Relaxed surfaces of Na2C12Ba4H7 (P-3m1)

Miller indices refer to the conventional cell with roughly a = 4.3 Å, c = 22.1 Å. A slab's termination, or an adsorbate's site, needn't be the most stable one. Unless it was free, the lattice is the bulk crystal's, which may come from another functional.

A (0001) slab (4 Ba, 12 C, 7 H and 2 Na atoms), relaxed in r2SCAN+rVV10:
25
Lattice="4.3095 0 0 -2.1548 3.7322 0 0 0 35.3364" pbc="T T F"
Na 2.155 1.244 7.785
C 1.437 0 10.334
C 2.873 0 10.334
C -0.719 1.244 10.334
C 0.719 1.244 10.334
C -1.437 2.488 10.334
C 1.437 2.488 10.334
Ba 0 2.488 13.138
H 2.155 1.244 13.488
H 0 0 14.541
Ba 2.155 1.244 16.147
H 0 2.488 16.066
H 0 0 17.668
Ba 0 2.488 19.19
H 2.155 1.244 19.27
H 0 0 20.796
H 0 2.488 21.849
Ba 2.155 1.244 22.199
C 1.437 0 25.003
C 2.873 0 25.003
C -0.718 1.244 25.003
C 0.718 1.244 25.003
C -1.436 2.488 25.003
C 1.436 2.488 25.003
Na 0 2.488 27.552
